Relaxed surfaces of MgTe (P63/mmc)

Miller indices refer to the conventional cell with roughly a = 4.2 Å, c = 13.7 Å. A slab's termination, or an adsorbate's site, needn't be the most stable one. Unless it was free, the lattice is the bulk crystal's, which may come from another functional.

A (11-28) slab (32 Mg and 32 Te atoms), relaxed in r2SCAN+rVV10:
64
Lattice="7.2616 0 0 0 21.6323 0 0 0 23.5935" pbc="T T F"
Te 1.5 3.85 6.991
Te 3.482 9.267 7.002
Te 5.762 14.666 6.991
Te 3.78 20.083 7.002
Mg 2.691 1.129 7.455
Mg 2.371 6.555 7.515
Mg 4.571 11.945 7.455
Mg 4.891 17.371 7.515
Te 5.016 2.237 8.447
Te 7.177 7.502 8.394
Te 2.245 13.053 8.447
Te 0.085 18.318 8.394
Mg 6.51 4.676 8.543
Mg 0.751 15.493 8.543
Mg 1.346 10.165 8.62
Mg 5.916 20.981 8.62
Mg 4.733 8.745 9.588
Mg 2.528 19.561 9.588
Te 1.16 0.507 9.715
Mg 2.491 3.366 9.69
Te 6.102 11.323 9.715
Mg 4.77 14.182 9.69
Te 3.751 5.983 9.871
Te 3.511 16.799 9.871
Mg 1.194 7.047 11.022
Mg 6.068 17.864 11.022
Mg 5.975 1.62 11.11
Mg 1.287 12.436 11.11
Te 0.078 4.303 11.229
Te 2.441 9.704 11.205
Te 7.184 15.119 11.229
Te 4.82 20.52 11.205
Te 3.553 2.704 12.364
Te 6.072 8.119 12.389
Te 3.708 13.52 12.364
Te 1.189 18.935 12.389
Mg 4.918 5.387 12.483
Mg 2.344 16.203 12.483
Mg 4.825 10.776 12.571
Mg 2.437 21.592 12.571
Te 7.142 1.024 13.722
Te 0.12 11.84 13.722
Mg 1.139 3.641 13.903
Te 2.471 6.5 13.879
Mg 6.122 14.457 13.903
Te 4.79 17.316 13.879
Mg 1.102 9.078 14.005
Mg 6.159 19.894 14.005
Mg 4.976 7.658 14.973
Mg 2.285 18.474 14.973
Mg 4.382 2.33 15.051
Te 5.876 4.77 15.146
Mg 2.88 13.147 15.051
Te 1.386 15.586 15.146
Te 3.546 10.321 15.199
Te 3.715 21.137 15.199
Mg 1.26 0.452 16.079
Mg 0.94 5.878 16.138
Mg 6.002 11.268 16.079
Mg 6.321 16.694 16.138
Te 2.131 3.157 16.603
Te 7.112 8.556 16.591
Te 5.13 13.973 16.603
Te 0.149 19.372 16.591
